Relaxed structures from a DFT study of Hf(NEtMe)4 adsorbed on TiN(111), with a full layer of O in the places of the next N

They can include metastable forms and reference structures, such as a clean host or a free molecule. Learned potentials proposed many of the starting structures, and made any amorphous part.

A slab (C12H32HfN61O38Ti76), relaxed in r2SCAN+rVV10 with the first 76 atoms held:
220
Lattice="13.0203 0 0 -6.5102 11.2759 0 0 0 33" pbc="T T F"
O 1.713 0.198 5
O 6.853 0.791 5
O 11.992 1.385 5
O 4.112 1.978 5
O 9.251 2.572 5
O 1.371 3.165 5
O 6.51 3.759 5
O -1.371 4.352 5
O 3.769 4.946 5
O 8.909 5.539 5
O 1.028 6.133 5
O 6.168 6.726 5
O -1.713 7.319 5
O 3.426 7.913 5
O -4.454 8.506 5
O 0.685 9.1 5
O 5.825 9.693 5
O -2.056 10.287 5
O 3.084 10.88 5
Ti 3.426 0.396 5.95
Ti 8.566 0.989 5.95
Ti 0.685 1.583 5.95
Ti 5.825 2.176 5.95
Ti 10.964 2.769 5.95
Ti 3.084 3.363 5.95
Ti 8.223 3.957 5.95
Ti 0.343 4.55 5.95
Ti 5.482 5.143 5.95
Ti -2.398 5.737 5.95
Ti 2.741 6.33 5.95
Ti 7.881 6.924 5.95
Ti 0 7.517 5.95
Ti 5.14 8.111 5.95
Ti -2.741 8.704 5.95
Ti 2.398 9.298 5.95
Ti -5.482 9.891 5.95
Ti -0.343 10.485 5.95
Ti 4.797 11.078 5.95
N 0 0 7.17
N 5.14 0.594 7.17
N 10.279 1.187 7.17
N 2.398 1.78 7.17
N 7.538 2.374 7.17
N -0.343 2.967 7.17
N 4.797 3.561 7.17
N 9.937 4.154 7.17
N 2.056 4.748 7.17
N 7.195 5.341 7.17
N -0.685 5.935 7.17
N 4.454 6.528 7.17
N -3.426 7.122 7.17
N 1.713 7.715 7.17
N 6.853 8.309 7.17
N -1.028 8.902 7.17
N 4.112 9.495 7.17
N -3.769 10.089 7.17
N 1.371 10.682 7.17
Ti 1.713 0.198 8.389
Ti 6.853 0.791 8.389
Ti 11.992 1.385 8.389
Ti 4.112 1.978 8.389
Ti 9.251 2.572 8.389
Ti 1.371 3.165 8.389
Ti 6.51 3.759 8.389
Ti -1.371 4.352 8.389
Ti 3.769 4.946 8.389
Ti 8.909 5.539 8.389
Ti 1.028 6.133 8.389
Ti 6.168 6.726 8.389
Ti -1.713 7.319 8.389
Ti 3.426 7.913 8.389
Ti -4.454 8.506 8.389
Ti 0.685 9.1 8.389
Ti 5.825 9.693 8.389
Ti -2.056 10.287 8.389
Ti 3.084 10.88 8.389
N 3.417 0.399 9.61
N 8.55 0.985 9.598
N 0.685 1.583 9.609
N 5.824 2.177 9.607
N 10.973 2.769 9.612
N 3.078 3.355 9.612
N 8.229 3.954 9.61
N 0.344 4.538 9.609
N 5.479 5.139 9.61
N -2.397 5.734 9.608
N 2.748 6.347 9.598
N 7.879 6.928 9.612
N -0.002 7.51 9.611
N 5.141 8.111 9.606
N -2.73 8.69 9.597
N 2.406 9.3 9.611
N -5.487 9.898 9.612
N -0.348 10.491 9.612
N 4.805 11.084 9.61
Ti 5.109 0.604 10.82
Ti 10.239 1.185 10.784
Ti 7.531 2.371 10.815
Ti 4.782 3.549 10.829
Ti 9.95 4.149 10.83
Ti 2.072 4.786 10.784
Ti 7.197 5.338 10.795
Ti -0.676 5.904 10.818
Ti 4.46 6.536 10.816
Ti -3.419 7.114 10.818
Ti 1.709 7.722 10.812
Ti 6.848 8.324 10.829
Ti -1.02 8.902 10.813
Ti 4.136 9.513 10.82
Ti -3.745 10.052 10.781
Ti 1.367 10.675 10.819
Ti 0.015 0.04 10.873
Ti 2.358 1.773 10.874
Ti -0.316 2.932 10.877
N 1.744 0.154 12.014
N 11.943 1.379 12.018
N 1.391 3.212 12.019
N 3.764 4.953 12.05
N 6.845 0.79 12.059
N 4.115 1.976 12.052
N 9.248 2.56 12.056
N 6.51 3.76 12.056
N -1.37 4.354 12.055
N 8.908 5.535 12.059
N 1.039 6.131 12.051
N 6.169 6.726 12.059
N -1.712 7.314 12.055
N 3.431 7.919 12.059
N -4.441 8.506 12.052
N 0.686 9.101 12.06
N 5.823 9.685 12.054
N -2.06 10.275 12.054
N 3.076 10.888 12.054
Ti 3.397 0.393 13.21
Ti 10.992 2.739 13.216
Ti 3.051 3.356 13.207
Ti 0.365 4.52 13.223
Ti -5.469 9.918 13.207
Ti 4.815 11.108 13.206
Ti 8.608 0.998 13.334
Ti 5.798 2.164 13.319
Ti 8.235 3.957 13.297
Ti 5.484 5.134 13.297
Ti -2.377 5.712 13.322
Ti 2.73 6.293 13.317
Ti 7.877 6.921 13.291
Ti -0.004 7.515 13.276
Ti 5.152 8.137 13.342
Ti -2.765 8.729 13.339
Ti 2.407 9.289 13.301
Ti -0.34 10.491 13.302
O 5.138 0.591 14.23
O 7.53 2.368 14.229
O 4.803 3.563 14.218
O 9.936 4.155 14.228
O 2.058 4.739 14.25
O 7.193 5.337 14.232
O -0.686 5.936 14.222
O 4.455 6.531 14.229
O -3.418 7.119 14.228
O 1.716 7.711 14.228
O 6.854 8.303 14.226
O -1.034 8.899 14.23
O 4.109 9.491 14.23
O -3.775 10.092 14.247
O 1.371 10.685 14.23
O 10.286 1.186 14.25
O 2.431 1.788 14.39
O -0.355 2.992 14.394
O 6.504 11.248 14.355
Ti 0.691 1.573 14.848
H 0.504 6.492 16.214
H 3.215 0.434 16.352
H 5.993 2.648 16.433
H 3.595 3.15 16.379
H -1.306 4.784 16.37
H 11.594 1.912 16.531
H 2.892 5.832 16.489
H -5.555 10.544 16.611
H 11.857 0.175 16.697
N 0.616 1.344 16.877
H 2.608 7.488 17.009
C 12.165 1.155 17.072
H 4.501 4.484 17.063
C 0.895 6.214 17.199
C 2.388 6.444 17.239
C 1.286 0.065 17.288
C 2.797 0.137 17.314
C 4.18 3.452 17.263
C 5.422 2.572 17.358
C -0.942 4.676 17.396
H 5.177 1.522 17.52
N 0.508 4.838 17.482
H -3.311 10.426 17.548
H -1.255 3.69 17.762
H 0.39 6.871 17.925
H -1.455 5.416 18.025
H 3.159 0.836 18.073
H 11.908 1.221 18.135
Hf 1.346 3.137 18.094
H 6.071 2.903 18.171
H 2.805 6.203 18.22
H -5.606 11.079 18.283
N 3.302 3.424 18.435
H 4.495 4.752 19.554
C 3.958 3.8 19.67
N 0.563 2.851 19.923
H 1.939 1.282 20.018
H 4.687 3.052 20.005
H -0.64 4.539 20.174
H 12.647 0.264 20.25
H 3.219 3.928 20.464
C 1.167 1.742 20.654
C -0.357 3.638 20.717
H -1.275 3.092 20.965
C 0.185 0.662 21.099
H 1.704 2.127 21.535
H -5.792 11.113 21.576
H 0.108 3.947 21.665
H -0.533 1.054 21.82

A slab (C12H32HfN61O38Ti76), relaxed in r2SCAN+rVV10 with the first 76 atoms held:
220
Lattice="13.0203 0 0 -6.5102 11.2759 0 0 0 33" pbc="T T F"
O 1.713 0.198 5
O 6.853 0.791 5
O 11.992 1.385 5
O 4.112 1.978 5
O 9.251 2.572 5
O 1.371 3.165 5
O 6.51 3.759 5
O -1.371 4.352 5
O 3.769 4.946 5
O 8.909 5.539 5
O 1.028 6.133 5
O 6.168 6.726 5
O -1.713 7.319 5
O 3.426 7.913 5
O -4.454 8.506 5
O 0.685 9.1 5
O 5.825 9.693 5
O -2.056 10.287 5
O 3.084 10.88 5
Ti 3.426 0.396 5.95
Ti 8.566 0.989 5.95
Ti 0.685 1.583 5.95
Ti 5.825 2.176 5.95
Ti 10.964 2.769 5.95
Ti 3.084 3.363 5.95
Ti 8.223 3.957 5.95
Ti 0.343 4.55 5.95
Ti 5.482 5.143 5.95
Ti -2.398 5.737 5.95
Ti 2.741 6.33 5.95
Ti 7.881 6.924 5.95
Ti 0 7.517 5.95
Ti 5.14 8.111 5.95
Ti -2.741 8.704 5.95
Ti 2.398 9.298 5.95
Ti -5.482 9.891 5.95
Ti -0.343 10.485 5.95
Ti 4.797 11.078 5.95
N 0 0 7.17
N 5.14 0.594 7.17
N 10.279 1.187 7.17
N 2.398 1.78 7.17
N 7.538 2.374 7.17
N -0.343 2.967 7.17
N 4.797 3.561 7.17
N 9.937 4.154 7.17
N 2.056 4.748 7.17
N 7.195 5.341 7.17
N -0.685 5.935 7.17
N 4.454 6.528 7.17
N -3.426 7.122 7.17
N 1.713 7.715 7.17
N 6.853 8.309 7.17
N -1.028 8.902 7.17
N 4.112 9.495 7.17
N -3.769 10.089 7.17
N 1.371 10.682 7.17
Ti 1.713 0.198 8.389
Ti 6.853 0.791 8.389
Ti 11.992 1.385 8.389
Ti 4.112 1.978 8.389
Ti 9.251 2.572 8.389
Ti 1.371 3.165 8.389
Ti 6.51 3.759 8.389
Ti -1.371 4.352 8.389
Ti 3.769 4.946 8.389
Ti 8.909 5.539 8.389
Ti 1.028 6.133 8.389
Ti 6.168 6.726 8.389
Ti -1.713 7.319 8.389
Ti 3.426 7.913 8.389
Ti -4.454 8.506 8.389
Ti 0.685 9.1 8.389
Ti 5.825 9.693 8.389
Ti -2.056 10.287 8.389
Ti 3.084 10.88 8.389
N 3.417 0.399 9.61
N 8.549 0.986 9.598
N 0.686 1.583 9.608
N 5.824 2.177 9.607
N 10.972 2.769 9.612
N 3.08 3.354 9.611
N 8.229 3.954 9.611
N 0.343 4.539 9.609
N 5.479 5.139 9.61
N -2.398 5.734 9.608
N 2.748 6.347 9.597
N 7.879 6.927 9.612
N -0.003 7.511 9.611
N 5.142 8.112 9.606
N -2.729 8.69 9.598
N 2.405 9.3 9.611
N -5.486 9.898 9.612
N -0.347 10.49 9.612
N 4.805 11.084 9.61
Ti 5.11 0.603 10.821
Ti 10.238 1.184 10.783
Ti 7.53 2.371 10.818
Ti 4.783 3.549 10.832
Ti 9.95 4.15 10.831
Ti 2.074 4.784 10.78
Ti 7.197 5.338 10.795
Ti -0.677 5.907 10.819
Ti 4.461 6.536 10.814
Ti -3.421 7.114 10.819
Ti 1.707 7.722 10.812
Ti 6.85 8.324 10.829
Ti -1.02 8.903 10.815
Ti 4.135 9.512 10.821
Ti -3.744 10.052 10.783
Ti 1.368 10.676 10.818
Ti 0.015 0.04 10.872
Ti 2.357 1.773 10.874
Ti -0.318 2.932 10.874
N 1.745 0.154 12.013
N 11.941 1.379 12.014
N 1.393 3.211 12.015
N 3.766 4.95 12.048
N 1.035 6.134 12.048
N 6.845 0.791 12.061
N 4.116 1.976 12.055
N 9.248 2.56 12.056
N 6.51 3.76 12.06
N -1.372 4.355 12.055
N 8.909 5.535 12.061
N 6.17 6.726 12.059
N -1.71 7.313 12.059
N 3.431 7.92 12.057
N -4.442 8.507 12.053
N 0.686 9.099 12.063
N 5.824 9.686 12.053
N -2.06 10.276 12.054
N 3.075 10.888 12.054
Ti 3.396 0.392 13.213
Ti 10.989 2.738 13.212
Ti 3.049 3.357 13.213
Ti 0.366 4.52 13.208
Ti -5.468 9.92 13.206
Ti 4.814 11.109 13.202
Ti 8.607 0.997 13.334
Ti 5.798 2.167 13.331
Ti 8.233 3.958 13.297
Ti 5.483 5.133 13.297
Ti -2.375 5.711 13.335
Ti 2.732 6.297 13.296
Ti 7.878 6.921 13.292
Ti -0.002 7.514 13.297
Ti 5.153 8.139 13.344
Ti -2.765 8.729 13.334
Ti 2.407 9.29 13.302
Ti -0.339 10.492 13.296
O 5.139 0.591 14.232
O 7.532 2.367 14.232
O 4.797 3.561 14.231
O 9.937 4.153 14.228
O 2.056 4.742 14.232
O 7.193 5.339 14.232
O -0.682 5.937 14.228
O 4.455 6.535 14.224
O -3.418 7.119 14.228
O 1.717 7.707 14.233
O 6.854 8.306 14.227
O -1.033 8.899 14.231
O 4.111 9.492 14.229
O -3.772 10.093 14.248
O 1.373 10.685 14.232
O 10.289 1.185 14.252
O 6.501 11.26 14.347
O 2.42 1.783 14.39
O -0.35 2.992 14.384
Ti 0.68 1.58 14.864
H 0.825 5.377 16.159
H 3.379 5.571 16.19
H 3.587 2.152 16.405
H -1.528 3.065 16.446
H 11.685 0.51 16.527
H -5.896 10.442 16.628
H -4.293 11.185 16.582
H 4.452 0.698 16.9
N 0.604 1.289 16.893
H 5.179 2.303 17.124
C -5.269 11.222 17.069
C 4.241 1.736 17.187
H 4.234 4.443 17.242
C 3.406 5.15 17.198
C 0.96 5.29 17.241
C 12.174 1.164 17.262
C 11.428 2.479 17.363
H 1.737 7.309 17.368
H 10.37 2.273 17.538
N 2.155 4.485 17.526
H 0.081 4.746 17.619
H 0.009 7.171 17.649
C 0.971 6.692 17.838
H 3.622 5.965 17.898
H -5.132 10.99 18.132
H 12.125 0.63 18.219
Hf 1.825 2.652 18.234
H -1.227 3.081 18.199
N 3.631 1.833 18.511
H 1.148 6.68 18.916
H 4.864 0.347 19.308
C 4.53 1.369 19.546
H 5.438 1.991 19.538
N 0.858 2.876 19.991
H 0.733 0.794 20.082
H 11.367 1.709 20.082
H 1.056 4.938 20.253
C 0.439 1.666 20.687
C 0.578 4.088 20.737
H -0.496 4.301 20.808
C 3.904 1.39 20.925
H 3.071 0.689 20.986
C 11.964 1.579 20.985
H 3.527 2.386 21.169
H 11.725 0.607 21.419
H 0.993 1.57 21.634
H 4.638 1.105 21.68
H 11.661 2.343 21.701
H 0.969 4.017 21.762

A slab (C12H32HfN61O38Ti76), relaxed in r2SCAN+rVV10 with the first 76 atoms held:
220
Lattice="13.0203 0 0 -6.5102 11.2759 0 0 0 33" pbc="T T F"
O 1.713 0.198 5
O 6.853 0.791 5
O 11.992 1.385 5
O 4.112 1.978 5
O 9.251 2.572 5
O 1.371 3.165 5
O 6.51 3.759 5
O -1.371 4.352 5
O 3.769 4.946 5
O 8.909 5.539 5
O 1.028 6.133 5
O 6.168 6.726 5
O -1.713 7.319 5
O 3.426 7.913 5
O -4.454 8.506 5
O 0.685 9.1 5
O 5.825 9.693 5
O -2.056 10.287 5
O 3.084 10.88 5
Ti 3.426 0.396 5.95
Ti 8.566 0.989 5.95
Ti 0.685 1.583 5.95
Ti 5.825 2.176 5.95
Ti 10.964 2.769 5.95
Ti 3.084 3.363 5.95
Ti 8.223 3.957 5.95
Ti 0.343 4.55 5.95
Ti 5.482 5.143 5.95
Ti -2.398 5.737 5.95
Ti 2.741 6.33 5.95
Ti 7.881 6.924 5.95
Ti 0 7.517 5.95
Ti 5.14 8.111 5.95
Ti -2.741 8.704 5.95
Ti 2.398 9.298 5.95
Ti -5.482 9.891 5.95
Ti -0.343 10.485 5.95
Ti 4.797 11.078 5.95
N 0 0 7.17
N 5.14 0.594 7.17
N 10.279 1.187 7.17
N 2.398 1.78 7.17
N 7.538 2.374 7.17
N -0.343 2.967 7.17
N 4.797 3.561 7.17
N 9.937 4.154 7.17
N 2.056 4.748 7.17
N 7.195 5.341 7.17
N -0.685 5.935 7.17
N 4.454 6.528 7.17
N -3.426 7.122 7.17
N 1.713 7.715 7.17
N 6.853 8.309 7.17
N -1.028 8.902 7.17
N 4.112 9.495 7.17
N -3.769 10.089 7.17
N 1.371 10.682 7.17
Ti 1.713 0.198 8.389
Ti 6.853 0.791 8.389
Ti 11.992 1.385 8.389
Ti 4.112 1.978 8.389
Ti 9.251 2.572 8.389
Ti 1.371 3.165 8.389
Ti 6.51 3.759 8.389
Ti -1.371 4.352 8.389
Ti 3.769 4.946 8.389
Ti 8.909 5.539 8.389
Ti 1.028 6.133 8.389
Ti 6.168 6.726 8.389
Ti -1.713 7.319 8.389
Ti 3.426 7.913 8.389
Ti -4.454 8.506 8.389
Ti 0.685 9.1 8.389
Ti 5.825 9.693 8.389
Ti -2.056 10.287 8.389
Ti 3.084 10.88 8.389
N 3.417 0.399 9.61
N 8.55 0.985 9.597
N 0.684 1.582 9.609
N 5.823 2.177 9.606
N 10.973 2.77 9.611
N 3.079 3.355 9.612
N 8.228 3.955 9.61
N 0.343 4.54 9.61
N 5.479 5.139 9.61
N -2.398 5.734 9.608
N 2.748 6.347 9.597
N 7.88 6.928 9.611
N -0.002 7.51 9.612
N 5.141 8.112 9.607
N -2.729 8.69 9.597
N 2.407 9.298 9.611
N -5.487 9.898 9.612
N -0.348 10.489 9.611
N 4.807 11.084 9.61
Ti 5.112 0.604 10.822
Ti 10.24 1.183 10.783
Ti 7.529 2.372 10.813
Ti 4.784 3.548 10.829
Ti 9.949 4.149 10.832
Ti 2.071 4.786 10.783
Ti 7.195 5.341 10.794
Ti -0.679 5.906 10.821
Ti 4.46 6.535 10.817
Ti -3.419 7.114 10.818
Ti 1.709 7.721 10.814
Ti 6.85 8.324 10.83
Ti -1.021 8.903 10.815
Ti 4.136 9.516 10.821
Ti -3.746 10.051 10.781
Ti 1.368 10.672 10.811
Ti 0.017 0.039 10.878
Ti 2.356 1.774 10.871
Ti -0.314 2.934 10.875
N 1.745 0.152 12.014
N 11.944 1.377 12.019
N 9.248 2.564 12.048
N 1.391 3.214 12.014
N 3.08 10.883 12.05
N 6.843 0.79 12.056
N 4.119 1.976 12.052
N 6.508 3.758 12.06
N -1.372 4.355 12.057
N 3.764 4.955 12.051
N 8.909 5.535 12.059
N 1.037 6.132 12.056
N 6.168 6.724 12.058
N -1.711 7.311 12.061
N 3.43 7.917 12.059
N -4.443 8.509 12.052
N 0.685 9.099 12.062
N 5.824 9.689 12.056
N -2.06 10.274 12.053
Ti 3.394 0.391 13.205
Ti 10.992 2.737 13.211
Ti 3.049 3.355 13.199
Ti 0.362 4.519 13.219
Ti -5.468 9.918 13.214
Ti 4.816 11.107 13.219
Ti 8.602 0.998 13.297
Ti 5.796 2.169 13.344
Ti 8.23 3.955 13.296
Ti 5.484 5.136 13.299
Ti -2.376 5.711 13.339
Ti 2.732 6.294 13.329
Ti 7.876 6.917 13.278
Ti -0.004 7.51 13.296
Ti 5.153 8.136 13.329
Ti -2.766 8.728 13.333
Ti 2.409 9.292 13.298
Ti -0.338 10.489 13.3
O 5.14 0.59 14.229
O 10.282 1.185 14.232
O 7.533 2.364 14.23
O 4.799 3.56 14.226
O 9.931 4.152 14.228
O 2.057 4.74 14.245
O 7.194 5.338 14.232
O -0.684 5.935 14.231
O 4.454 6.533 14.23
O -3.422 7.119 14.23
O 1.718 7.713 14.23
O 6.854 8.303 14.222
O -1.033 8.901 14.229
O 4.11 9.492 14.231
O 1.371 10.685 14.225
O 2.413 1.785 14.34
O -3.775 10.093 14.254
O -0.367 2.98 14.393
O 6.506 11.248 14.403
Ti 0.691 1.583 14.871
H 9.219 0.088 16.16
H 10.142 2.451 16.213
H 1.891 3.49 16.311
H 8.192 8.001 16.347
H 6.643 9.877 16.418
H -4.266 11.18 16.602
H 3.151 1.412 16.727
N 1.03 1.633 16.894
H 0.27 3.596 16.98
H 5.821 8.472 17.048
H 3.649 10.146 17.022
C 2.289 0.866 17.12
C 1.239 3.106 17.108
C 3.188 11.131 17.113
C 10.283 2.235 17.277
C 7.962 8.431 17.321
C 6.635 9.179 17.271
N 10.709 0.845 17.45
H 8.151 2.088 17.602
H 11.107 2.893 17.61
H -4.24 9.098 17.604
H 8.824 3.679 17.933
H 2.407 11.074 17.881
C 9.011 2.607 18.028
H 7.926 7.615 18.045
Hf 12.533 0.612 18.199
H 2.46 0.671 18.186
C 1.845 3.492 18.448
H 1.955 4.577 18.475
N 6.329 9.932 18.488
H 2.837 3.059 18.585
H 9.077 2.352 19.089
H 1.202 3.186 19.273
H 5.488 8.3 19.516
C 6.205 9.116 19.677
H 11.095 2.949 19.905
N -0.455 1.484 20.017
H 7.157 8.663 19.98
H 1.278 0.325 20.347
H 5.84 9.72 20.511
C -1.351 2.423 20.671
C 0.635 1.041 20.874
H 10.09 1.027 21.125
H 1.269 1.882 21.19
H -0.757 3.189 21.194
C 10.704 1.761 21.648
H 0.28 0.531 21.778
H 10.045 2.504 22.102
H 11.233 1.25 22.455

A slab (C12H32HfN61O38Ti76), relaxed in r2SCAN+rVV10 with the first 76 atoms held:
220
Lattice="13.0203 0 0 -6.5102 11.2759 0 0 0 33" pbc="T T F"
O 1.713 0.198 5
O 6.853 0.791 5
O 11.992 1.385 5
O 4.112 1.978 5
O 9.251 2.572 5
O 1.371 3.165 5
O 6.51 3.759 5
O -1.371 4.352 5
O 3.769 4.946 5
O 8.909 5.539 5
O 1.028 6.133 5
O 6.168 6.726 5
O -1.713 7.319 5
O 3.426 7.913 5
O -4.454 8.506 5
O 0.685 9.1 5
O 5.825 9.693 5
O -2.056 10.287 5
O 3.084 10.88 5
Ti 3.426 0.396 5.95
Ti 8.566 0.989 5.95
Ti 0.685 1.583 5.95
Ti 5.825 2.176 5.95
Ti 10.964 2.769 5.95
Ti 3.084 3.363 5.95
Ti 8.223 3.957 5.95
Ti 0.343 4.55 5.95
Ti 5.482 5.143 5.95
Ti -2.398 5.737 5.95
Ti 2.741 6.33 5.95
Ti 7.881 6.924 5.95
Ti 0 7.517 5.95
Ti 5.14 8.111 5.95
Ti -2.741 8.704 5.95
Ti 2.398 9.298 5.95
Ti -5.482 9.891 5.95
Ti -0.343 10.485 5.95
Ti 4.797 11.078 5.95
N 0 0 7.17
N 5.14 0.594 7.17
N 10.279 1.187 7.17
N 2.398 1.78 7.17
N 7.538 2.374 7.17
N -0.343 2.967 7.17
N 4.797 3.561 7.17
N 9.937 4.154 7.17
N 2.056 4.748 7.17
N 7.195 5.341 7.17
N -0.685 5.935 7.17
N 4.454 6.528 7.17
N -3.426 7.122 7.17
N 1.713 7.715 7.17
N 6.853 8.309 7.17
N -1.028 8.902 7.17
N 4.112 9.495 7.17
N -3.769 10.089 7.17
N 1.371 10.682 7.17
Ti 1.713 0.198 8.389
Ti 6.853 0.791 8.389
Ti 11.992 1.385 8.389
Ti 4.112 1.978 8.389
Ti 9.251 2.572 8.389
Ti 1.371 3.165 8.389
Ti 6.51 3.759 8.389
Ti -1.371 4.352 8.389
Ti 3.769 4.946 8.389
Ti 8.909 5.539 8.389
Ti 1.028 6.133 8.389
Ti 6.168 6.726 8.389
Ti -1.713 7.319 8.389
Ti 3.426 7.913 8.389
Ti -4.454 8.506 8.389
Ti 0.685 9.1 8.389
Ti 5.825 9.693 8.389
Ti -2.056 10.287 8.389
Ti 3.084 10.88 8.389
N 3.417 0.399 9.61
N 8.549 0.986 9.597
N 0.687 1.583 9.609
N 5.823 2.177 9.607
N 10.972 2.769 9.612
N 3.079 3.354 9.612
N 8.229 3.954 9.611
N 0.344 4.539 9.609
N 5.479 5.138 9.611
N -2.398 5.734 9.608
N 2.749 6.346 9.597
N 7.879 6.927 9.612
N -0.002 7.511 9.611
N 5.142 8.111 9.605
N -2.729 8.69 9.598
N 2.405 9.3 9.611
N -5.486 9.898 9.612
N -0.347 10.49 9.612
N 4.805 11.084 9.609
Ti 5.11 0.603 10.821
Ti 10.239 1.184 10.781
Ti 7.531 2.371 10.817
Ti 4.782 3.549 10.833
Ti 9.95 4.15 10.831
Ti 2.073 4.784 10.781
Ti 7.196 5.337 10.798
Ti -0.676 5.907 10.819
Ti 4.462 6.537 10.815
Ti -3.42 7.114 10.819
Ti 1.708 7.722 10.811
Ti 6.85 8.324 10.828
Ti -1.019 8.903 10.814
Ti 4.135 9.511 10.819
Ti -3.744 10.052 10.782
Ti 1.368 10.677 10.819
Ti 0.015 0.04 10.87
Ti 2.359 1.773 10.877
Ti -0.318 2.931 10.875
N 1.747 0.153 12.013
N 11.941 1.38 12.013
N 1.393 3.211 12.018
N 3.766 4.95 12.05
N 1.036 6.133 12.049
N 6.845 0.789 12.06
N 4.113 1.976 12.055
N 9.248 2.56 12.056
N 6.51 3.761 12.06
N -1.371 4.355 12.056
N 8.909 5.535 12.062
N 6.169 6.725 12.06
N -1.711 7.313 12.059
N 3.431 7.92 12.057
N -4.442 8.506 12.052
N 0.686 9.099 12.062
N 5.824 9.686 12.051
N -2.059 10.276 12.055
N 3.075 10.887 12.053
Ti 3.398 0.393 13.217
Ti 10.99 2.738 13.214
Ti 3.049 3.355 13.219
Ti 0.366 4.518 13.215
Ti -5.467 9.919 13.204
Ti 4.814 11.11 13.197
Ti 8.607 0.997 13.333
Ti 5.796 2.167 13.312
Ti 8.232 3.957 13.3
Ti 5.482 5.131 13.303
Ti -2.376 5.71 13.334
Ti 2.731 6.294 13.297
Ti 7.878 6.922 13.29
Ti -0.002 7.513 13.292
Ti 5.154 8.136 13.34
Ti -2.764 8.728 13.334
Ti 2.408 9.288 13.301
Ti -0.34 10.494 13.301
O 5.14 0.59 14.233
O 7.534 2.366 14.229
O 4.798 3.562 14.232
O 9.937 4.153 14.228
O 2.053 4.744 14.235
O 7.193 5.338 14.234
O -0.682 5.936 14.228
O 4.456 6.535 14.224
O -3.417 7.118 14.229
O 1.717 7.708 14.231
O 6.853 8.308 14.227
O -1.032 8.899 14.23
O 4.112 9.493 14.228
O -3.773 10.092 14.246
O 1.373 10.685 14.232
O 10.289 1.184 14.252
O 6.5 11.259 14.34
O 2.425 1.78 14.396
O -0.352 2.987 14.384
Ti 0.685 1.572 14.871
H 3.293 5.684 16.222
H 0.981 5.938 16.237
H 5.042 10.662 16.331
H 6.236 2.096 16.387
H 11.659 1.9 16.55
H 3.815 2.134 16.466
H -0.604 4.07 16.503
H -5.732 10.408 16.588
H -4.201 11.274 16.574
N 0.632 1.256 16.879
C -5.179 11.223 17.056
H 4.392 0.623 17.151
C 3.262 5.215 17.208
H -1.278 5.53 17.185
C 0.876 5.469 17.222
C 12.186 1.252 17.259
C 4.343 1.708 17.334
H 4.088 4.509 17.272
C -0.481 4.796 17.309
C 4.988 11.176 17.289
C 5.765 2.256 17.356
N 1.988 4.546 17.43
H 10.442 0.066 17.507
H 5.785 3.326 17.569
H 3.424 6.002 17.959
H 0.941 6.287 17.959
H 6.372 1.745 18.104
H 5.394 10.519 18.061
H -5.022 10.977 18.109
H -0.95 1.742 18.237
Hf 1.729 2.722 18.215
H -0.644 4.304 18.276
N 3.555 1.978 18.543
H 0.023 0.396 19.744
H 4.441 0.472 19.735
C 4.193 1.544 19.769
H 1.055 5.121 19.906
H 5.122 2.089 19.962
N 0.948 3.021 20.07
H 1.735 0.38 20.22
C 0.719 0.595 20.561
H 3.53 1.719 20.618
C 0.751 4.355 20.618
H -0.302 4.53 20.883
C 0.59 2.021 21.062
H -0.444 2.192 21.402
H -6.02 11.163 21.358
H 1.344 4.494 21.533
H 1.222 2.151 21.956
